Relaxed point defects in Hg3BeSe4 (I-42m)

Each is one defect in a periodic cell, named by the atoms that it adds and removes. Nearby atoms may have rearranged, and its site needn't be the most stable one. Unless it was free, the lattice is the bulk crystal's, which may come from another functional.

One interstitial Cu atom (Be8CuHg24Se32), relaxed in r2SCAN+rVV10 with the lattice free:
65
Lattice="-11.8341 -0.0098 -0.0222 -0.0098 -11.8452 -0.001 -17.7144 17.7542 11.668" pbc="T T T"
Be -2.973 -8.857 0.019
Hg -0.027 -5.858 0.006
Be -2.969 -2.944 0.029
Hg -5.901 -0.001 -0.007
Se -10.18 -7.57 1.243
Se -7.642 -4.304 1.24
Se -4.263 -7.554 1.304
Se -13.511 -4.235 1.317
Se -10.218 -1.671 1.267
Se -4.274 -1.658 1.324
Se -13.53 1.632 1.264
Se -7.519 1.75 1.267
Hg -8.804 0.017 2.692
Hg -5.885 -3.169 2.797
Hg -11.877 2.994 2.798
Hg -8.91 -5.955 2.907
Hg -14.772 -5.941 2.92
Hg -11.874 -2.909 2.944
Hg -14.833 0.005 2.921
Hg -5.882 3.025 2.968
Se -16.444 -4.634 4.548
Se -10.578 -4.639 4.507
Se -7.122 -1.281 4.473
Se -16.461 1.321 4.542
Se -10.537 1.303 4.536
Se -13.101 4.597 4.525
Se -13.146 -1.241 4.555
Se -7.221 4.667 4.56
Cu -9.301 -0.736 5.259
Hg -14.822 -2.898 5.809
Be -17.766 0.032 5.828
Hg -14.79 2.971 5.825
Hg -8.881 2.993 5.836
Be -17.735 5.917 5.842
Be -11.83 5.908 5.826
Hg -20.584 8.61 5.807
Be -11.868 0.058 5.883
Se -19.088 1.288 7.124
Se -22.381 4.626 7.123
Se -16.464 4.606 7.127
Se -13.182 7.194 7.068
Se -16.463 10.582 7.132
Se -13.144 1.354 7.162
Se -18.96 7.184 7.227
Se -22.449 10.535 7.152
Hg -17.759 2.923 8.738
Hg -14.803 5.884 8.739
Hg -20.743 11.804 8.747
Hg -14.771 11.849 8.742
Hg -23.655 2.962 8.777
Hg -20.708 5.851 8.754
Hg -23.739 8.645 8.787
Hg -17.702 8.963 8.816
Se -25.297 10.168 10.317
Se -19.394 4.235 10.382
Se -25.323 4.277 10.376
Se -21.947 7.57 10.376
Se -16.045 7.59 10.37
Se -19.408 10.211 10.398
Se -21.971 13.521 10.378
Se -16.063 13.517 10.364
Hg -17.735 5.935 11.615
Be -26.593 8.892 11.631
Hg -23.629 11.819 11.603
Be -26.618 14.809 11.642

One interstitial Zn atom (Be8Hg24Se32Zn), relaxed in r2SCAN+rVV10 with the lattice free:
65
Lattice="-11.8671 0.0209 0.0038 0.021 -12.0803 0.0065 17.7654 18.0824 11.387" pbc="T T T"
Be -2.962 -2.923 0.013
Hg -5.947 -5.909 0.117
Be -8.899 -2.948 0.098
Hg -0.011 0.025 0.122
Se -4.254 -7.727 1.15
Se 1.657 -7.687 1.157
Se -1.595 -4.279 1.185
Se -7.592 1.748 1.165
Se -1.814 1.711 1.228
Se 1.64 -1.685 1.35
Se -4.178 -1.513 1.323
Se -7.56 -4.205 1.37
Hg -2.638 -6.222 2.586
Zn -3.038 0.186 2.702
Hg 0.014 2.973 2.682
Hg 2.902 -5.964 2.756
Hg 3.129 -0.035 2.759
Hg -5.936 3.083 2.773
Hg -0.163 -2.966 2.985
Hg -5.693 -2.9 2.985
Se -4.803 -5.159 3.988
Se -1.263 -0.833 4.064
Se -4.612 1.301 4.273
Se 1.393 1.375 4.259
Se 4.5 4.658 4.3
Se 1.237 -4.69 4.429
Se -1.222 4.646 4.397
Se 4.698 -1.31 4.474
Be 0.044 0.193 5.532
Be 5.82 5.921 5.539
Hg 2.922 -2.981 5.645
Hg -3.035 3.027 5.591
Hg 2.882 3.04 5.598
Be 5.853 0.166 5.712
Be 0.094 5.933 5.725
Hg -3.004 7.741 5.663
Hg 8.842 -1.759 5.911
Se 4.659 7.378 6.81
Se 1.211 10.846 6.83
Se 4.463 1.417 6.917
Se 10.634 1.458 6.886
Se 7.152 4.656 6.882
Se 1.454 4.727 6.972
Se 10.74 6.86 7.285
Se 6.931 11.381 7.411
Hg 11.685 9.101 8.237
Hg 6.05 9.071 8.252
Hg 5.863 2.948 8.519
Hg 11.924 3.139 8.54
Hg 3.096 6.141 8.58
Hg 2.864 12.082 8.576
Hg 9.211 12.333 8.733
Hg 8.615 5.815 8.754
Se 13.481 7.806 9.934
Se 4.239 10.329 9.979
Se 4.294 4.374 10.13
Se 7.489 7.772 10.086
Se 10.257 10.374 10.097
Se 13.491 13.823 10.145
Se 10.209 4.32 10.202
Se 7.601 13.87 10.151
Hg 5.89 12.052 11.152
Hg 11.933 6.111 11.275
Be 14.771 9.043 11.252
Be 8.866 9.074 11.314

One interstitial Fe atom (Be8FeHg24Se32, net moment 3.1 μB), relaxed in r2SCAN+rVV10 with the lattice free:
65
Lattice="-11.8471 0 -0.0258 0 -11.9314 0 -17.7452 17.8971 11.5843" pbc="T T T"
Be -2.959 -8.907 0.01
Hg -11.873 -5.922 0.017
Be -2.983 -2.958 0.032
Hg -5.946 -0.031 0.037
Se -10.209 -7.661 1.23
Se -7.649 -4.313 1.203
Se -10.239 -1.668 1.246
Se -7.612 1.712 1.237
Se -4.27 -7.613 1.276
Se -13.535 -4.26 1.296
Se -4.301 -1.694 1.332
Se -13.53 1.673 1.253
Hg -8.898 -6.023 2.82
Hg -5.895 -3.265 2.819
Hg -8.918 -0.001 2.776
Hg -14.806 -5.982 2.877
Hg -11.86 -2.963 2.919
Hg -14.84 -0.004 2.862
Hg -11.84 2.93 2.856
Hg -5.924 2.945 2.853
Se -7.044 -1.187 4.348
Se -10.595 -4.74 4.429
Se -7.164 4.717 4.438
Se -13.116 -1.222 4.484
Se -16.416 1.397 4.475
Se -13.116 4.645 4.457
Se -16.411 -4.649 4.552
Se -10.455 1.335 4.581
Be -17.729 0.113 5.717
Hg -14.814 -2.821 5.773
Fe -8.891 -0.681 5.785
Be -11.9 0.113 5.828
Hg -14.814 3.091 5.772
Hg -8.891 3.238 5.785
Be -17.747 5.962 5.779
Be -11.882 5.962 5.766
Hg -8.891 8.685 5.785
Se -19.173 1.335 6.964
Se -13.218 7.283 6.993
Se -13.212 1.397 7.07
Se -16.513 4.645 7.088
Se -22.464 4.717 7.107
Se -19.033 7.191 7.116
Se -16.513 10.709 7.061
Se -22.584 10.744 7.197
Hg -17.768 8.968 8.626
Hg -23.704 2.945 8.692
Hg -17.789 2.93 8.689
Hg -20.73 5.909 8.725
Hg -14.823 5.949 8.668
Hg -23.734 8.666 8.726
Hg -14.789 11.927 8.683
Hg -20.71 11.931 8.769
Se -16.093 7.671 10.249
Se -25.328 10.237 10.213
Se -25.359 4.318 10.269
Se -19.419 4.271 10.315
Se -21.979 7.618 10.342
Se -19.389 10.264 10.299
Se -22.017 13.643 10.308
Se -16.098 13.604 10.292
Hg -17.755 6.009 11.528
Be -26.645 8.973 11.513
Hg -23.683 11.901 11.508
Be -26.67 14.956 11.535

One interstitial Ag atom (AgBe8Hg24Se32), relaxed in r2SCAN+rVV10 with the lattice free:
65
Lattice="-11.8581 0.014 0.0118 0.014 -11.8581 0.0118 17.7545 17.7545 11.6322" pbc="T T T"
Hg -5.903 -5.907 0.049
Se -4.249 -7.599 1.315
Se 1.659 -7.63 1.287
Se -7.595 -4.252 1.315
Se -1.673 -4.288 1.307
Se -4.284 -1.677 1.307
Se 1.674 -1.701 1.299
Se -7.627 1.655 1.287
Se -1.697 1.67 1.299
Ag -1.402 -1.406 1.552
Hg 3.021 -6.011 2.858
Hg 2.94 -0.013 2.92
Hg -0.01 2.936 2.92
Hg -6.007 3.017 2.858
Hg -2.976 -5.942 2.955
Hg -5.938 -2.979 2.955
Hg 0.199 -3.174 3.057
Hg -3.171 0.195 3.057
Se -1.301 -1.305 4.472
Se 4.628 -1.297 4.525
Se 1.3 1.296 4.535
Se -1.293 4.624 4.525
Se 1.43 -4.745 4.629
Se -4.633 -4.637 4.558
Se -4.741 1.426 4.629
Se 4.612 4.608 4.551
Hg -2.95 -2.954 5.81
Be -0.008 -0.012 5.79
Be 5.896 -0.012 5.845
Be -0.008 5.893 5.845
Be 5.919 5.915 5.825
Hg 2.955 2.951 5.876
Hg 8.931 3.007 5.897
Hg 3.011 8.927 5.897
Se 10.537 1.243 7.096
Se 7.189 4.61 7.141
Se 4.614 7.186 7.141
Se 10.554 7.21 7.084
Se 1.247 10.533 7.096
Se 7.213 10.55 7.084
Se 4.598 1.265 7.154
Se 1.268 4.594 7.154
Hg 11.808 2.903 8.732
Hg 8.943 5.849 8.688
Hg 5.852 8.94 8.688
Hg 11.813 8.868 8.731
Hg 2.907 11.804 8.732
Hg 8.872 11.809 8.731
Hg 5.913 2.919 8.762
Hg 2.923 5.909 8.762
Se 7.671 7.667 10.212
Se 13.497 7.582 10.337
Se 7.586 13.494 10.337
Se 13.477 13.473 10.317
Se 4.252 4.248 10.366
Se 10.183 4.23 10.364
Se 4.234 10.179 10.364
Se 10.192 10.188 10.361
Hg 11.851 5.921 11.64
Hg 6.115 6.111 11.55
Be 8.895 8.891 11.636
Be 14.792 8.867 11.635
Hg 5.925 11.847 11.64
Be 8.871 14.788 11.635
Be 14.756 14.752 11.592

One interstitial C atom (Be8CHg24Se32), relaxed in r2SCAN+rVV10 with the lattice free:
65
Lattice="-11.7481 0.0064 0.0507 0.0064 -11.814 -0.0508 17.5812 -17.68 11.5781" pbc="T T T"
Hg -0.1 -11.811 -0.031
Hg -5.908 -11.656 -0.014
Be -8.833 -2.942 0.038
Se 1.591 -13.497 1.227
Se -4.259 -13.437 1.169
Se -4.317 -7.637 1.229
Se 1.619 -7.519 1.16
Se -1.723 -10.16 1.279
Se -7.54 -4.253 1.287
Se -1.749 -4.262 1.331
Se -7.527 -10.078 1.367
Hg -5.905 -14.7 2.818
Hg 2.904 -11.839 2.787
Hg -0.036 -8.754 2.781
Hg -3.298 -5.86 2.841
Hg 2.875 -5.916 2.843
Hg 0.018 -14.883 2.851
Hg -3.208 -11.761 2.898
Hg -5.831 -8.887 3.085
Se -1.331 -13.128 4.305
Se 4.602 -13.06 4.433
Se 1.261 -10.493 4.367
Se -1.335 -7.009 4.367
Se 1.341 -16.421 4.508
Se -4.662 -16.328 4.54
Se 4.531 -7.17 4.504
Se -4.48 -10.412 4.705
Be -0.027 -11.894 5.613
Hg -1.875 -9.154 5.649
Hg -2.726 -14.838 5.73
Hg 3.013 -9.017 5.719
Be 5.886 -17.757 5.782
Be -0.013 -17.697 5.754
Hg 3.104 -14.804 5.785
Be 5.892 -11.787 5.759
C -1.002 -10.829 6.56
Se 7.307 -19.134 6.798
Se 1.328 -13.172 6.934
Se 1.253 -19.112 6.982
Se 7.186 -13.188 6.987
Se 4.617 -22.372 7.102
Se 4.607 -16.498 7.138
Se 10.471 -16.496 7.118
Se 10.811 -22.709 8.244
Hg 5.816 -20.386 8.497
Hg 2.683 -23.495 8.585
Hg 8.428 -17.622 8.555
Hg 11.634 -14.578 8.586
Hg 2.742 -17.679 8.655
Hg 5.758 -14.663 8.697
Hg 8.169 -23.657 8.882
Hg 11.674 -20.134 8.912
Se 9.953 -25.27 10.233
Se 4.077 -25.202 10.21
Se 13.304 -15.967 10.213
Se 13.325 -21.872 10.281
Se 4.15 -19.318 10.254
Se 7.401 -16.011 10.34
Se 7.285 -21.784 10.362
Se 9.864 -19.122 10.39
Be 14.645 -26.558 11.497
Hg 11.648 -23.619 11.52
Hg 17.396 -23.582 11.545
Be 14.671 -20.625 11.548
Be 8.762 -26.571 11.573
